Relaxed structures: Fm-3m ScN(100) on Fm-3m NaF(100)

1 cell of ScN(100) on 1 of NaF(100), with [01-1] along [011]; the film is strained by +0.9% and +0.9% in the plane and −0.1% along its normal. The learned potential PET-MAD placed the film on the substrate, for up to three pairs of terminations. DFT then relaxed up to 6 Å on each side of the interface, with the rest of the substrate held and the rest of the film rigid, and the same atoms of each slab alone.

The interface (8 F, 10 N, 8 Na and 10 Sc atoms), relaxed in r2SCAN+rVV10:
36
Lattice="3.2144 0 0 0 3.2144 0 0 0 51.84" pbc="T T F"
F 0.002 3.213 6.732
Na 1.608 1.604 6.768
Na 0.006 0.003 9.043
F 1.615 1.611 9.049
F 0 0 11.337
Na 1.607 1.607 11.337
Na 0 0 13.61
F 1.607 1.607 13.61
F 0 0 15.883
Na 1.607 1.607 15.883
F 1.603 1.598 18.171
Na 3.21 3.205 18.169
Na 1.597 1.589 20.461
F 3.205 3.196 20.453
Na 3.2 3.186 22.735
F 1.593 1.579 22.768
Sc 1.592 1.576 25.126
N 3.199 3.183 25.125
N 1.591 1.575 27.308
Sc 3.199 3.182 27.314
Sc 1.591 1.574 29.548
N 3.199 3.182 29.55
N 1.591 1.574 31.776
Sc 3.199 3.181 31.776
Sc 1.591 1.574 34.024
N 3.199 3.181 34.024
N 1.591 1.574 36.272
Sc 3.199 3.181 36.272
Sc 1.591 1.574 38.521
N 3.199 3.181 38.521
N 1.591 1.574 40.769
Sc 3.199 3.181 40.769
Sc 1.595 1.575 42.981
N 3.196 3.179 42.996
Sc 3.198 3.18 45.142
N 1.591 1.572 45.171

The strained slab of Fm-3m ScN(100) alone (10 N and 10 Sc atoms), relaxed in r2SCAN+rVV10:
20
Lattice="3.2144 0 0 0 3.2144 0 0 0 33.6" pbc="T T F"
Sc 1.586 1.568 6.784
N 3.193 3.175 6.777
N 1.586 1.568 8.945
Sc 3.193 3.175 8.95
Sc 1.586 1.568 11.183
N 3.193 3.176 11.188
N 1.586 1.569 13.408
Sc 3.193 3.176 13.408
Sc 1.586 1.569 15.656
N 3.193 3.176 15.656
N 1.586 1.569 17.905
Sc 3.193 3.176 17.905
Sc 1.586 1.569 20.153
N 3.193 3.176 20.153
N 1.586 1.569 22.401
Sc 3.193 3.176 22.401
Sc 1.589 1.569 24.613
N 3.191 3.174 24.628
N 1.586 1.567 26.803
Sc 3.193 3.174 26.774
